Relaxed structures from a DFT study of the etch step (*N)2SiF2 + MeOH(g) → (*N)SiF2(OCH3) + *NH (MeOH breaking the Si-N back bond; once the site has reacted with 1 HF; the site also has a dative bond to *NH2) on β-Si3N4(0001) with 6.0 NH2 and 6.0 NH per nm²

They can include metastable forms, forms that only their symmetry keeps from distorting, and reference structures, such as a clean host or a free molecule. Many lattices were held, and may come from another functional. Learned potentials proposed many of the starting structures, and made any amorphous part.

A slab (1 C, 2 F, 48 H, 68 N, 1 O and 45 Si atoms), relaxed in r2SCAN+rVV10 with the first 60 atoms held:
165
Lattice="13.1581 0 0 -6.5791 11.3953 0 0 0 25" pbc="T T F"
H 10.907 0.976 6
H 6.859 1.361 6
H 1.971 1.461 6
H 4.328 4.775 6
H 0.28 5.159 6
H 8.55 5.26 6
H -2.251 8.573 6
H 6.859 8.958 6
H 1.971 9.058 6
H 4.546 1.866 6.36
H -0.657 2.727 6.36
H 9.269 3.005 6.359
H -2.033 5.664 6.36
H 5.922 6.525 6.36
H 2.689 6.803 6.359
H 4.546 9.463 6.36
H -0.657 10.323 6.36
H -3.89 10.602 6.359
N 8.772 0 7.197
Si 10.487 0.212 7.197
Si 7.731 1.379 7.197
Si 1.52 2.207 7.197
N -0.203 2.392 7.197
N 4.609 2.426 7.197
N 8.752 2.779 7.197
N 2.193 3.798 7.197
Si 3.908 4.011 7.197
Si 1.152 5.177 7.197
Si 8.099 6.006 7.197
N -1.97 6.225 7.197
N 6.376 6.191 7.197
N 2.173 6.577 7.197
N -4.386 7.597 7.197
Si -2.672 7.809 7.197
Si 7.731 8.975 7.197
Si 1.52 9.804 7.197
N -0.203 9.989 7.197
N 4.609 10.023 7.197
N -4.406 10.375 7.197
N 4.386 0 8.649
N 10.985 1.02 8.649
N 1.97 1.372 8.649
N 6.783 1.406 8.649
Si 5.059 1.591 8.649
Si -1.152 2.42 8.649
Si 9.251 3.586 8.649
N -2.193 3.799 8.649
N 4.406 4.818 8.649
N 0.203 5.205 8.649
N 8.549 5.171 8.649
Si -1.52 5.389 8.649
Si 5.427 6.218 8.649
Si 2.672 7.384 8.649
N 4.386 7.597 8.649
N -2.173 8.617 8.649
N 1.97 8.969 8.649
N 6.782 9.003 8.649
Si 5.059 9.188 8.649
Si -1.152 10.017 8.649
Si -3.908 11.183 8.649
N 8.768 0.001 10.126
Si 10.488 0.199 10.097
Si 7.738 1.393 10.099
Si 1.5 2.213 10.095
N -0.224 2.402 10.089
N 4.631 2.424 10.087
N 8.76 2.795 10.096
Si 3.915 4 10.114
Si 1.158 5.19 10.121
Si 8.085 6.003 10.101
N -1.937 6.215 10.102
N 6.358 6.182 10.092
N 2.178 6.593 10.094
N -4.382 7.59 10.132
Si -2.66 7.796 10.104
Si 7.744 8.983 10.101
Si 1.506 9.806 10.099
N -0.216 9.984 10.092
N 4.62 10.014 10.092
N -4.38 10.369 10.092
N 2.194 3.802 10.176
N 10.977 1.002 11.549
N 1.998 1.332 11.454
Si 5.072 1.583 11.539
Si -1.175 2.406 11.542
Si 2.682 7.411 11.542
N 6.794 1.423 11.551
Si 9.248 3.606 11.557
N -2.189 3.803 11.646
N 4.394 4.812 11.581
N 0.24 5.207 11.608
N 8.538 5.18 11.555
Si -1.491 5.383 11.567
Si 5.417 6.219 11.552
N 4.397 7.613 11.633
N -2.163 8.602 11.558
N 1.957 8.976 11.553
N 6.809 9.036 11.56
Si 5.09 9.198 11.554
Si -1.15 10 11.558
Si -3.892 11.179 11.552
N -2.174 11.385 11.658
H 2.146 1.945 12.25
N -0.2 2.42 12.924
N 4.525 2.456 12.892
N 8.752 2.729 12.938
N -2.048 6.247 12.933
N 6.444 6.263 12.907
N 2.231 6.513 12.918
N -0.147 10.004 12.941
N 4.575 10.064 12.936
Si 10.472 0.233 13.02
Si 7.718 1.367 13.012
Si 8.128 6.037 13.006
Si -2.678 7.838 13.022
Si 7.729 8.995 13.033
Si 1.546 9.805 13.017
N -4.42 10.378 12.972
Si 3.973 4.053 13.084
Si 1.155 5.198 13.094
N 8.766 0.004 13.178
H 0.306 1.582 13.173
N -4.379 7.627 13.185
H 4.188 1.832 13.619
H 9.509 2.678 13.621
N 2.264 3.908 13.576
H -2.509 5.616 13.593
H 2.993 6.503 13.595
H 6.094 6.924 13.601
H 4.181 9.428 13.63
H -0.491 10.684 13.619
H -0.576 2.908 13.722
H -3.686 10.355 13.679
N 6.704 1.303 14.414
N 4.594 4.895 14.443
N 8.671 5.197 14.415
H -0.67 5.911 14.367
N -2.215 8.721 14.435
N 6.721 8.894 14.435
N 2.112 8.97 14.421
N 10.859 1.105 14.465
H 8.38 4.237 14.538
H 5.578 5.105 14.506
N 0.127 5.292 14.469
H 6.054 2.066 14.559
H 1.795 8.018 14.552
H -1.226 8.901 14.557
H 6.072 9.653 14.596
H 11.81 1.301 14.738
Si 2.003 3.085 15.028
O 2.955 1.768 15.1
H 10.32 0.802 15.266
H 7.201 1.088 15.269
H 4.138 4.817 15.339
H 8.616 5.72 15.279
H -2.629 8.363 15.287
H 7.215 8.65 15.284
H 2.045 9.502 15.279
H 0.587 5.446 15.358
F 0.566 2.557 15.472
H 1.908 0.14 15.849
H 3.682 0.084 15.994
C 2.804 0.73 16.067
F 2.363 4.018 16.287
H 2.735 1.14 17.08

A slab (1 C, 2 F, 48 H, 68 N, 1 O and 45 Si atoms), relaxed in r2SCAN+rVV10 with the first 60 atoms held:
165
Lattice="13.1581 0 0 -6.5791 11.3953 0 0 0 25" pbc="T T F"
H 10.907 0.976 6
H 6.859 1.361 6
H 1.971 1.461 6
H 4.328 4.775 6
H 0.28 5.159 6
H 8.55 5.26 6
H -2.251 8.573 6
H 6.859 8.958 6
H 1.971 9.058 6
H 4.546 1.866 6.36
H -0.657 2.727 6.36
H 9.269 3.005 6.359
H -2.033 5.664 6.36
H 5.922 6.525 6.36
H 2.689 6.803 6.359
H 4.546 9.463 6.36
H -0.657 10.323 6.36
H -3.89 10.602 6.359
N 8.772 0 7.197
Si 10.487 0.212 7.197
Si 7.731 1.379 7.197
Si 1.52 2.207 7.197
N -0.203 2.392 7.197
N 4.609 2.426 7.197
N 8.752 2.779 7.197
N 2.193 3.798 7.197
Si 3.908 4.011 7.197
Si 1.152 5.177 7.197
Si 8.099 6.006 7.197
N -1.97 6.225 7.197
N 6.376 6.191 7.197
N 2.173 6.577 7.197
N -4.386 7.597 7.197
Si -2.672 7.809 7.197
Si 7.731 8.975 7.197
Si 1.52 9.804 7.197
N -0.203 9.989 7.197
N 4.609 10.023 7.197
N -4.406 10.375 7.197
N 4.386 0 8.649
N 10.985 1.02 8.649
N 1.97 1.372 8.649
N 6.783 1.406 8.649
Si 5.059 1.591 8.649
Si -1.152 2.42 8.649
Si 9.251 3.586 8.649
N -2.193 3.799 8.649
N 4.406 4.818 8.649
N 0.203 5.205 8.649
N 8.549 5.171 8.649
Si -1.52 5.389 8.649
Si 5.427 6.218 8.649
Si 2.672 7.384 8.649
N 4.386 7.597 8.649
N -2.173 8.617 8.649
N 1.97 8.969 8.649
N 6.782 9.003 8.649
Si 5.059 9.188 8.649
Si -1.152 10.017 8.649
Si -3.908 11.183 8.649
Si 10.493 0.191 10.093
Si 7.744 1.373 10.093
Si 1.516 2.196 10.137
N -0.215 2.399 10.084
N 4.626 2.421 10.093
N 8.766 2.781 10.095
N 2.195 3.789 10.121
Si 3.91 4.003 10.099
Si 1.165 5.175 10.097
Si 8.085 6.014 10.097
N -1.95 6.222 10.093
N 6.361 6.191 10.092
N 2.173 6.588 10.093
N -4.384 7.6 10.121
Si -2.665 7.806 10.105
Si 7.74 8.99 10.101
Si 1.498 9.797 10.102
N -0.225 9.99 10.099
N 4.624 10.01 10.097
N -4.4 10.398 10.109
N 2.201 11.383 10.12
N 6.813 1.374 11.54
Si -1.199 2.425 11.484
Si 9.239 3.61 11.543
N 4.38 4.832 11.537
N 8.536 5.181 11.55
Si -1.49 5.397 11.546
Si 5.41 6.208 11.549
N 6.787 8.98 11.546
N 10.992 1.002 11.554
N 1.911 1.387 11.617
Si 5.1 1.605 11.55
N -2.198 3.814 11.624
N 0.225 5.167 11.556
Si 2.662 7.39 11.557
N -2.182 8.61 11.559
N 1.944 8.963 11.555
Si 5.078 9.177 11.556
Si -1.181 10.019 11.561
Si -3.927 11.222 11.581
N 4.381 0.026 11.657
N 4.38 7.599 11.651
N -0.202 2.425 12.939
N 4.745 2.558 12.92
N 8.753 2.722 12.919
N 6.413 6.186 12.935
N -2.001 6.263 12.921
N 2.17 6.513 12.94
N -0.171 10.013 12.944
N 4.573 10.045 12.948
N -4.468 10.316 12.931
Si 10.454 0.203 13.004
Si 7.725 1.363 13.011
Si 3.926 4.049 13.019
Si 1.175 5.131 13.016
Si 8.106 6.008 13.01
Si -2.687 7.826 13.033
Si 7.708 8.936 13.015
Si 1.522 9.796 13.013
N 2.181 11.387 13.145
Si 1.63 2.141 13.239
N 2.22 3.761 13.176
N 8.768 7.587 13.151
H -0.38 3.3 13.474
H -0.708 1.757 13.579
H 2.931 6.461 13.621
H 6.066 6.847 13.632
H 4.12 9.405 13.605
H -0.513 10.679 13.636
H 4.479 1.935 13.673
H -2.304 5.631 13.657
H 9.069 3.172 13.771
H -4.083 10.674 13.793
F 2.817 1.204 13.945
N 11.107 0.994 14.406
N 0.136 5.016 14.389
N 4.283 4.955 14.438
N 6.724 8.834 14.428
N 2.107 8.981 14.417
N 6.79 1.318 14.461
N 8.616 5.166 14.451
N -2.183 8.493 14.533
H -0.485 5.796 14.557
H 1.812 8.026 14.569
H -1.225 8.822 14.561
H 6.043 9.561 14.591
H 6.2 2.104 14.693
H 5.244 5.175 14.65
H 7.952 4.498 14.824
H 10.593 1.74 14.854
F 0.999 2.057 14.866
H -2.785 9.171 14.979
H 11.57 0.422 15.099
H 0.63 4.749 15.238
H 8.895 5.802 15.189
H 7.28 0.964 15.272
H 3.752 4.679 15.26
H 7.212 8.575 15.276
H 2.073 9.52 15.271
H 1.881 3.132 15.867
O 2.213 3.833 16.462
C 1.947 3.417 17.791
H 2.445 2.468 18.027
H 0.87 3.298 17.971
H 2.327 4.186 18.466

A slab (1 C, 2 F, 48 H, 68 N, 1 O and 45 Si atoms), relaxed in r2SCAN+rVV10 with the first 60 atoms held:
165
Lattice="13.1581 0 0 -6.5791 11.3953 0 0 0 25" pbc="T T F"
H 10.907 0.976 6
H 6.859 1.361 6
H 1.971 1.461 6
H 4.328 4.775 6
H 0.28 5.159 6
H 8.55 5.26 6
H -2.251 8.573 6
H 6.859 8.958 6
H 1.971 9.058 6
H 4.546 1.866 6.36
H -0.657 2.727 6.36
H 9.269 3.005 6.359
H -2.033 5.664 6.36
H 5.922 6.525 6.36
H 2.689 6.803 6.359
H 4.546 9.463 6.36
H -0.657 10.323 6.36
H -3.89 10.602 6.359
N 8.772 0 7.197
Si 10.487 0.212 7.197
Si 7.731 1.379 7.197
Si 1.52 2.207 7.197
N -0.203 2.392 7.197
N 4.609 2.426 7.197
N 8.752 2.779 7.197
N 2.193 3.798 7.197
Si 3.908 4.011 7.197
Si 1.152 5.177 7.197
Si 8.099 6.006 7.197
N -1.97 6.225 7.197
N 6.376 6.191 7.197
N 2.173 6.577 7.197
N -4.386 7.597 7.197
Si -2.672 7.809 7.197
Si 7.731 8.975 7.197
Si 1.52 9.804 7.197
N -0.203 9.989 7.197
N 4.609 10.023 7.197
N -4.406 10.375 7.197
N 4.386 0 8.649
N 10.985 1.02 8.649
N 1.97 1.372 8.649
N 6.783 1.406 8.649
Si 5.059 1.591 8.649
Si -1.152 2.42 8.649
Si 9.251 3.586 8.649
N -2.193 3.799 8.649
N 4.406 4.818 8.649
N 0.203 5.205 8.649
N 8.549 5.171 8.649
Si -1.52 5.389 8.649
Si 5.427 6.218 8.649
Si 2.672 7.384 8.649
N 4.386 7.597 8.649
N -2.173 8.617 8.649
N 1.97 8.969 8.649
N 6.782 9.003 8.649
Si 5.059 9.188 8.649
Si -1.152 10.017 8.649
Si -3.908 11.183 8.649
Si 10.491 0.19 10.092
Si 7.742 1.374 10.095
Si 1.517 2.195 10.138
N -0.215 2.397 10.086
N 4.625 2.42 10.093
N 8.767 2.78 10.096
N 2.197 3.789 10.118
Si 3.911 4.002 10.097
Si 1.167 5.175 10.095
Si 8.086 6.014 10.098
N -1.951 6.22 10.093
N 6.363 6.193 10.091
N 2.173 6.589 10.094
N -4.384 7.6 10.121
Si -2.665 7.805 10.105
Si 7.74 8.991 10.101
Si 1.497 9.797 10.102
N -0.226 9.989 10.099
N 4.623 10.01 10.097
N -4.403 10.399 10.108
N 2.199 11.383 10.12
N 6.81 1.376 11.542
Si 5.096 1.601 11.55
Si -1.199 2.419 11.486
Si 9.24 3.608 11.546
N 4.386 4.834 11.532
Si -1.489 5.396 11.547
Si 5.412 6.213 11.546
N 6.786 8.981 11.546
N 10.988 1.001 11.554
N 1.911 1.39 11.619
N -2.195 3.811 11.628
N 0.227 5.167 11.553
N 8.537 5.18 11.55
Si 2.659 7.391 11.56
N -2.18 8.607 11.559
N 1.94 8.964 11.557
Si 5.076 9.177 11.556
Si -1.183 10.018 11.561
Si -3.931 11.223 11.581
N 4.378 0.022 11.655
N 4.377 7.6 11.652
N -0.204 2.41 12.946
N 4.729 2.547 12.918
N 8.752 2.721 12.921
N 6.415 6.198 12.931
N -1.993 6.264 12.922
N 2.164 6.517 12.947
N -0.175 10.013 12.946
N 4.566 10.044 12.946
N -4.467 10.312 12.929
Si 10.447 0.203 13.003
Si 7.718 1.367 13.017
Si 3.929 4.049 13.007
Si 1.177 5.129 13.011
Si 8.108 6.007 13.01
Si -2.684 7.825 13.035
Si 7.709 8.934 13.013
Si 1.517 9.797 13.015
N 2.175 11.389 13.148
Si 1.626 2.156 13.242
N 2.226 3.767 13.153
N 8.771 7.585 13.153
H -0.393 3.288 13.47
H -0.709 1.74 13.589
H 2.921 6.46 13.633
H 6.076 6.87 13.622
H 4.113 9.403 13.602
H -0.516 10.684 13.634
H 4.465 1.931 13.677
H -2.28 5.635 13.665
H 9.06 3.177 13.773
H -4.065 10.654 13.79
F 2.786 1.194 13.958
N 11.112 0.985 14.407
N 0.134 4.985 14.379
N 4.303 4.95 14.432
N 6.722 8.832 14.425
N 2.104 8.985 14.42
N 6.78 1.32 14.463
N 8.609 5.164 14.453
N -2.181 8.491 14.535
H 5.28 5.182 14.555
H -0.459 5.763 14.632
H 1.81 8.029 14.571
H -1.23 8.835 14.564
H 6.041 9.558 14.585
H 6.164 2.082 14.703
H 7.941 4.5 14.826
H 10.6 1.73 14.858
F 1.028 2.164 14.887
H -2.794 9.144 15.002
H 11.529 0.383 15.104
H 0.544 4.532 15.186
H 8.888 5.8 15.191
H 7.242 0.943 15.278
H 3.953 4.454 15.251
H 7.205 8.57 15.274
H 2.066 9.525 15.274
H 2.574 2.426 15.852
O 3.231 2.823 16.45
H 2.074 4.498 16.951
C 2.509 3.59 17.398
H 1.702 3.011 17.861
H 3.207 3.899 18.179

A slab (1 C, 2 F, 48 H, 68 N, 1 O and 45 Si atoms), relaxed in r2SCAN+rVV10 with the first 60 atoms held:
165
Lattice="13.1581 0 0 -6.5791 11.3953 0 0 0 25" pbc="T T F"
H 10.907 0.976 6
H 6.859 1.361 6
H 1.971 1.461 6
H 4.328 4.775 6
H 0.28 5.159 6
H 8.55 5.26 6
H -2.251 8.573 6
H 6.859 8.958 6
H 1.971 9.058 6
H 4.546 1.866 6.36
H -0.657 2.727 6.36
H 9.269 3.005 6.359
H -2.033 5.664 6.36
H 5.922 6.525 6.36
H 2.689 6.803 6.359
H 4.546 9.463 6.36
H -0.657 10.323 6.36
H -3.89 10.602 6.359
N 8.772 0 7.197
Si 10.487 0.212 7.197
Si 7.731 1.379 7.197
Si 1.52 2.207 7.197
N -0.203 2.392 7.197
N 4.609 2.426 7.197
N 8.752 2.779 7.197
N 2.193 3.798 7.197
Si 3.908 4.011 7.197
Si 1.152 5.177 7.197
Si 8.099 6.006 7.197
N -1.97 6.225 7.197
N 6.376 6.191 7.197
N 2.173 6.577 7.197
N -4.386 7.597 7.197
Si -2.672 7.809 7.197
Si 7.731 8.975 7.197
Si 1.52 9.804 7.197
N -0.203 9.989 7.197
N 4.609 10.023 7.197
N -4.406 10.375 7.197
N 4.386 0 8.649
N 10.985 1.02 8.649
N 1.97 1.372 8.649
N 6.783 1.406 8.649
Si 5.059 1.591 8.649
Si -1.152 2.42 8.649
Si 9.251 3.586 8.649
N -2.193 3.799 8.649
N 4.406 4.818 8.649
N 0.203 5.205 8.649
N 8.549 5.171 8.649
Si -1.52 5.389 8.649
Si 5.427 6.218 8.649
Si 2.672 7.384 8.649
N 4.386 7.597 8.649
N -2.173 8.617 8.649
N 1.97 8.969 8.649
N 6.782 9.003 8.649
Si 5.059 9.188 8.649
Si -1.152 10.017 8.649
Si -3.908 11.183 8.649
Si 10.505 0.194 10.104
Si 7.749 1.375 10.093
Si 1.512 2.192 10.135
N -0.219 2.406 10.098
N 4.624 2.423 10.087
N 8.76 2.785 10.09
N 2.189 3.785 10.138
Si 3.907 4.002 10.102
Si 1.158 5.178 10.101
Si 8.074 6.012 10.097
N -1.955 6.227 10.084
N 6.349 6.18 10.1
N 2.173 6.586 10.091
N 8.77 7.595 10.115
Si -2.67 7.808 10.101
Si 7.739 8.985 10.099
Si 1.506 9.798 10.104
N -0.216 9.991 10.093
N 4.628 10.01 10.098
N -4.387 10.381 10.099
N 2.21 11.387 10.131
N 6.82 1.394 11.542
Si 5.106 1.606 11.539
Si -1.222 2.458 11.492
Si 9.214 3.621 11.541
N 8.508 5.183 11.549
Si -1.508 5.416 11.543
N -2.179 8.614 11.55
N 6.798 8.996 11.549
N 4.401 0.027 11.63
N 11.013 1.007 11.572
N 1.903 1.343 11.606
N 10.929 3.836 11.606
N 4.355 4.814 11.558
N 0.211 5.185 11.555
Si 5.398 6.191 11.563
Si 2.667 7.388 11.555
N 4.382 7.594 11.647
N 1.95 8.963 11.558
Si 5.086 9.171 11.554
Si -1.168 10.014 11.554
Si -3.894 11.187 11.564
N 4.697 2.526 12.906
N 8.741 2.731 12.92
N 6.403 6.196 12.947
N -2.015 6.275 12.919
N 2.185 6.486 12.927
N -0.156 10.02 12.933
N 4.576 10.04 12.934
N -4.348 10.28 12.933
Si 10.474 0.199 13.024
Si 7.727 1.361 13.014
N -0.266 2.6 12.98
Si 3.858 4.002 13.025
Si 1.155 5.133 13.02
Si 8.1 6.013 13.015
Si -2.696 7.843 13.032
Si 7.731 8.962 13.015
Si 1.534 9.798 13.018
N 8.76 7.592 13.14
Si 1.516 2.006 13.181
N 2.13 3.699 13.224
N 2.195 11.394 13.171
H -0.399 3.543 13.388
H 4.428 1.89 13.647
H -0.838 2.044 13.645
H -2.384 5.645 13.629
H 2.938 6.447 13.617
H 6.061 6.87 13.633
H 4.173 9.405 13.624
H -0.515 10.662 13.638
H 9.342 2.938 13.71
H -4.241 10.808 13.791
F 0.681 0.8 14.059
F 2.755 1.508 14.223
N 6.765 1.309 14.448
N 4.268 4.916 14.427
N 0.115 5.093 14.393
N 8.665 5.188 14.431
N 6.751 8.908 14.431
N 2.102 8.964 14.416
N 11.033 1.012 14.453
H -0.527 5.862 14.531
N -2.175 8.5 14.531
H 5.24 5.149 14.568
H 1.799 8.01 14.559
H -1.188 8.729 14.564
H 6.123 9.684 14.588
H 6.178 2.101 14.67
H 8.167 4.355 14.714
H 11.862 0.636 14.897
H -2.698 9.295 14.876
H 10.343 1.265 15.145
H 8.802 5.806 15.222
H 7.228 0.945 15.27
H 2.195 3.421 15.305
H 3.789 4.698 15.292
H 0.533 4.774 15.262
H 7.26 8.674 15.274
H 2.088 9.491 15.278
O 2.062 3.663 16.24
H 1.506 1.708 16.732
H 3.229 2.082 16.956
C 2.214 2.49 17.031
H 2.021 2.773 18.066

A slab (1 C, 2 F, 48 H, 68 N, 1 O and 45 Si atoms), relaxed in r2SCAN+rVV10 with the first 60 atoms held:
165
Lattice="13.1581 0 0 -6.5791 11.3953 0 0 0 25" pbc="T T F"
H 10.907 0.976 6
H 6.859 1.361 6
H 1.971 1.461 6
H 4.328 4.775 6
H 0.28 5.159 6
H 8.55 5.26 6
H -2.251 8.573 6
H 6.859 8.958 6
H 1.971 9.058 6
H 4.546 1.866 6.36
H -0.657 2.727 6.36
H 9.269 3.005 6.359
H -2.033 5.664 6.36
H 5.922 6.525 6.36
H 2.689 6.803 6.359
H 4.546 9.463 6.36
H -0.657 10.323 6.36
H -3.89 10.602 6.359
N 8.772 0 7.197
Si 10.487 0.212 7.197
Si 7.731 1.379 7.197
Si 1.52 2.207 7.197
N -0.203 2.392 7.197
N 4.609 2.426 7.197
N 8.752 2.779 7.197
N 2.193 3.798 7.197
Si 3.908 4.011 7.197
Si 1.152 5.177 7.197
Si 8.099 6.006 7.197
N -1.97 6.225 7.197
N 6.376 6.191 7.197
N 2.173 6.577 7.197
N -4.386 7.597 7.197
Si -2.672 7.809 7.197
Si 7.731 8.975 7.197
Si 1.52 9.804 7.197
N -0.203 9.989 7.197
N 4.609 10.023 7.197
N -4.406 10.375 7.197
N 4.386 0 8.649
N 10.985 1.02 8.649
N 1.97 1.372 8.649
N 6.783 1.406 8.649
Si 5.059 1.591 8.649
Si -1.152 2.42 8.649
Si 9.251 3.586 8.649
N -2.193 3.799 8.649
N 4.406 4.818 8.649
N 0.203 5.205 8.649
N 8.549 5.171 8.649
Si -1.52 5.389 8.649
Si 5.427 6.218 8.649
Si 2.672 7.384 8.649
N 4.386 7.597 8.649
N -2.173 8.617 8.649
N 1.97 8.969 8.649
N 6.782 9.003 8.649
Si 5.059 9.188 8.649
Si -1.152 10.017 8.649
Si -3.908 11.183 8.649
Si 10.494 0.19 10.095
Si 7.744 1.374 10.093
Si 1.516 2.194 10.139
N -0.217 2.4 10.086
N 4.625 2.419 10.093
N 8.764 2.782 10.093
N 2.196 3.789 10.122
Si 3.911 4.001 10.097
Si 1.165 5.175 10.095
Si 8.085 6.015 10.097
N -1.951 6.218 10.095
N 6.362 6.191 10.092
N 2.173 6.588 10.093
N -4.382 7.6 10.124
Si -2.664 7.803 10.104
Si 7.742 8.993 10.103
Si 1.499 9.798 10.102
N -0.224 9.991 10.098
N 4.624 10.008 10.098
N -4.403 10.401 10.105
N 2.2 11.384 10.12
N 6.811 1.381 11.542
Si -1.201 2.416 11.486
Si 9.237 3.607 11.542
N 4.388 4.828 11.537
N 8.534 5.178 11.548
Si 5.412 6.21 11.548
N 6.791 8.98 11.548
N 10.99 0.997 11.559
N 1.909 1.388 11.619
Si 5.096 1.599 11.55
N -2.199 3.809 11.634
N 0.224 5.168 11.554
Si -1.492 5.395 11.552
Si 2.661 7.393 11.556
N 4.378 7.596 11.649
N -2.174 8.606 11.556
N 1.945 8.965 11.554
Si 5.081 9.174 11.555
Si -1.18 10.02 11.559
Si -3.934 11.221 11.585
N 4.377 0.021 11.657
N -0.206 2.415 12.945
N 4.728 2.542 12.924
N 8.743 2.72 12.915
N 6.413 6.197 12.935
N -2.003 6.261 12.931
N 2.162 6.515 12.94
N -0.168 10.006 12.939
N 4.584 10.043 12.942
N -4.46 10.307 12.929
Si 10.461 0.193 13.015
Si 7.723 1.353 13.012
Si 3.924 4.04 13.007
Si 1.177 5.127 13.009
Si 8.106 6.001 13.009
Si -2.685 7.834 13.023
Si 7.709 8.934 13.022
Si 1.524 9.793 13.015
Si 1.628 2.144 13.249
N 2.223 3.763 13.168
N 8.774 7.577 13.175
N 2.184 11.384 13.151
H -0.382 3.302 13.459
H -0.733 1.77 13.592
H -2.379 5.623 13.63
H 2.92 6.477 13.625
H 6.08 6.879 13.62
H 4.199 9.405 13.64
H -0.529 10.644 13.646
H 4.437 1.913 13.664
H 9.235 3.026 13.745
H -3.85 10.445 13.727
F 2.78 1.188 13.959
N 11.1 0.97 14.425
N 0.136 4.982 14.376
N 4.3 4.954 14.424
N 8.627 5.149 14.439
N -2.243 8.701 14.441
N 6.722 8.818 14.436
N 2.096 8.976 14.421
N 6.786 1.307 14.459
H 5.267 5.179 14.611
H -0.508 5.728 14.594
H 1.786 8.029 14.586
H -1.268 8.88 14.627
H 6.18 2.081 14.689
H 8.06 4.35 14.698
H 6.153 9.622 14.664
H 10.536 1.626 14.945
F 1.006 2.139 14.891
H 11.677 0.42 15.062
H 0.529 4.536 15.193
H 8.706 5.77 15.236
H 7.255 0.933 15.272
H 3.811 4.654 15.257
H -2.762 8.488 15.281
H 7.269 8.58 15.256
H 2.1 9.525 15.27
H 0.613 0.627 15.7
O 0.108 0.018 16.272
H -0.842 1.627 17.215
C -0.203 0.761 17.44
H 0.703 1.125 17.939
H 12.422 0.1 18.125

A slab (1 C, 2 F, 48 H, 68 N, 1 O and 45 Si atoms), relaxed in r2SCAN+rVV10 with the first 60 atoms held:
165
Lattice="13.1581 0 0 -6.5791 11.3953 0 0 0 25" pbc="T T F"
H 10.907 0.976 6
H 6.859 1.361 6
H 1.971 1.461 6
H 4.328 4.775 6
H 0.28 5.159 6
H 8.55 5.26 6
H -2.251 8.573 6
H 6.859 8.958 6
H 1.971 9.058 6
H 4.546 1.866 6.36
H -0.657 2.727 6.36
H 9.269 3.005 6.359
H -2.033 5.664 6.36
H 5.922 6.525 6.36
H 2.689 6.803 6.359
H 4.546 9.463 6.36
H -0.657 10.323 6.36
H -3.89 10.602 6.359
N 8.772 0 7.197
Si 10.487 0.212 7.197
Si 7.731 1.379 7.197
Si 1.52 2.207 7.197
N -0.203 2.392 7.197
N 4.609 2.426 7.197
N 8.752 2.779 7.197
N 2.193 3.798 7.197
Si 3.908 4.011 7.197
Si 1.152 5.177 7.197
Si 8.099 6.006 7.197
N -1.97 6.225 7.197
N 6.376 6.191 7.197
N 2.173 6.577 7.197
N -4.386 7.597 7.197
Si -2.672 7.809 7.197
Si 7.731 8.975 7.197
Si 1.52 9.804 7.197
N -0.203 9.989 7.197
N 4.609 10.023 7.197
N -4.406 10.375 7.197
N 4.386 0 8.649
N 10.985 1.02 8.649
N 1.97 1.372 8.649
N 6.783 1.406 8.649
Si 5.059 1.591 8.649
Si -1.152 2.42 8.649
Si 9.251 3.586 8.649
N -2.193 3.799 8.649
N 4.406 4.818 8.649
N 0.203 5.205 8.649
N 8.549 5.171 8.649
Si -1.52 5.389 8.649
Si 5.427 6.218 8.649
Si 2.672 7.384 8.649
N 4.386 7.597 8.649
N -2.173 8.617 8.649
N 1.97 8.969 8.649
N 6.782 9.003 8.649
Si 5.059 9.188 8.649
Si -1.152 10.017 8.649
Si -3.908 11.183 8.649
N 8.771 0.004 10.123
Si 10.491 0.198 10.101
Si 7.737 1.394 10.101
Si 1.512 2.215 10.093
N -0.217 2.403 10.094
N 4.633 2.417 10.093
N 8.764 2.794 10.098
Si 3.924 3.996 10.114
Si 1.166 5.187 10.09
Si 8.084 6.004 10.101
N -1.954 6.211 10.099
N 6.357 6.182 10.097
N 2.175 6.598 10.101
N 8.774 7.591 10.128
Si -2.664 7.797 10.104
Si 7.741 8.982 10.101
Si 1.507 9.811 10.097
N -0.215 9.985 10.092
N 4.62 10.009 10.097
N -4.389 10.373 10.091
N 2.2 3.805 10.152
N 2.008 1.346 11.46
Si -1.162 2.403 11.545
N 0.22 5.191 11.545
N 10.98 1.002 11.557
N 6.794 1.423 11.553
Si 5.07 1.573 11.554
Si 9.25 3.602 11.559
N 4.399 4.8 11.579
N 8.551 5.18 11.552
Si -1.504 5.388 11.561
Si 5.414 6.204 11.563
Si 2.663 7.421 11.557
N -2.157 8.592 11.557
N 1.961 8.991 11.553
N 6.804 9.012 11.558
Si 5.086 9.183 11.558
Si -1.151 9.995 11.559
Si -3.898 11.181 11.552
N -2.184 3.797 11.671
N 4.382 7.597 11.657
N -2.178 11.376 11.652
H 2.188 1.962 12.252
N 4.541 2.425 12.929
N 8.746 2.729 12.939
N 6.448 6.235 12.917
N -0.149 9.997 12.943
N 4.584 10.056 12.939
Si 10.471 0.217 13.022
Si 7.712 1.365 13.018
H 0.363 1.519 13.039
N -0.196 2.369 12.975
Si 1.19 5.156 12.956
Si 8.135 6.026 13.007
N -1.983 6.252 12.958
N 2.127 6.576 12.958
Si -2.657 7.833 13.031
Si 7.735 8.973 13.028
Si 1.544 9.811 13.022
N -4.436 10.365 12.954
Si 3.952 4.019 13.073
N 8.767 0.009 13.168
N -4.362 7.611 13.176
N 2.255 3.895 13.374
H 4.051 1.826 13.594
H 9.484 2.721 13.641
H -2.46 5.639 13.622
H 2.915 6.484 13.605
H 6.09 6.874 13.627
H 4.187 9.424 13.636
H -0.499 10.669 13.627
H -3.74 10.4 13.696
H -0.848 2.38 13.754
N 6.711 1.286 14.419
H -0.707 4.641 14.401
N 4.498 4.912 14.439
N 8.699 5.188 14.416
N -2.228 8.735 14.439
N 6.735 8.866 14.435
N 2.133 9.009 14.432
N 10.877 1.056 14.49
H 6.004 1.998 14.545
N 0.283 4.847 14.472
H 8.347 4.25 14.56
H 5.486 5.071 14.567
H 1.839 8.06 14.607
H -1.246 8.914 14.599
H 6.082 9.621 14.596
O 2.397 1.837 14.805
Si 1.515 3.272 14.845
H 11.802 1.008 14.898
H 10.192 0.912 15.22
H 0.384 5.57 15.179
H 7.175 1.053 15.286
H 4.022 4.699 15.307
H 8.633 5.732 15.267
H -2.689 8.426 15.284
H 7.24 8.64 15.282
H 2.129 9.566 15.276
F 0.222 2.6 15.619
H 1.429 0.21 15.666
H 3.204 0.216 15.751
C 2.31 0.847 15.813
F 2.19 4.056 16.107
H 2.262 1.289 16.815
